Relaxed structures: Pt(111) on LiNbO3(11−20) (lithium niobate structure)

The metal film is strained to fit the substrate, and the learned potential PET-MAD placed it. DFT then relaxed the substrate's upper half and the film's two nearest planes, with the rest of the film rigid.

The substrate's slab alone (8 Li, 8 Nb and 24 O atoms), relaxed in r2SCAN+rVV10:
40
Lattice="0.5151 5.4546 0 -7.495 0 0 0 0 29.1827" pbc="T T F"
O -4.633 1.416 5.5
O -1.121 5.095 5.59
O -6.816 3.083 5.725
Li -3.502 0.106 6.216
Li -7.357 0.466 6.167
Nb -5.017 2.871 6.416
O -3.074 3.46 6.51
Nb -1.088 3.549 6.498
O -5.31 4.953 7.259
O -0.881 1.581 7.388
O -5.418 2.232 8.112
O -0.587 4.25 8.132
O -3.365 0.577 8.302
Nb -5.379 0.254 8.887
Nb -1.577 0.672 8.903
Li -7.146 2.773 9.07
Li -3.597 2.664 9.195
O -7.087 0.601 9.646
O -1.732 2.273 9.889
O -4.318 4.294 9.973
O -4.599 1.546 10.588
O -1.512 5.003 10.607
O -6.803 3.346 10.934
Li -3.351 5.379 11.334
Li -7.367 0.057 11.469
Nb -1.31 3.413 11.612
Nb -5.095 2.976 11.676
O -3.099 3.301 12.232
O -0.84 1.534 12.389
O -5.131 4.967 12.44
O -0.641 4.336 13.12
O -5.564 2.238 13.311
O -3.313 0.769 14.044
Nb -1.334 0.846 14.03
Nb -5.262 0.163 14.135
Li -3.206 2.86 14.345
Li -7.094 3.284 14.378
O -7.083 0.298 14.804
O -1.324 2.392 14.941
O -4.327 4.176 15.057

The strained film alone (24 Pt atoms), relaxed in r2SCAN+rVV10:
24
Lattice="0.5151 5.4546 0 -7.495 0 0 0 0 29.1827" pbc="T T F"
Pt -5.82 0.093 17.182
Pt -3.236 1.002 17.182
Pt -0.652 1.911 17.182
Pt -5.562 2.82 17.182
Pt -2.978 3.729 17.182
Pt -0.394 4.638 17.182
Pt -1.678 0.603 19.412
Pt -6.589 1.512 19.412
Pt -4.005 2.421 19.412
Pt -1.421 3.33 19.412
Pt -6.331 4.239 19.412
Pt -3.747 5.148 19.412
Pt -0.103 0.223 21.608
Pt -5.014 1.133 21.608
Pt -2.429 2.042 21.608
Pt 0.155 2.951 21.608
Pt -4.756 3.86 21.608
Pt -2.172 4.769 21.608
Pt -3.377 0.829 23.874
Pt -0.792 1.739 23.874
Pt -5.703 2.648 23.874
Pt -3.119 3.557 23.874
Pt -0.535 4.466 23.874
Pt -5.446 5.375 23.874
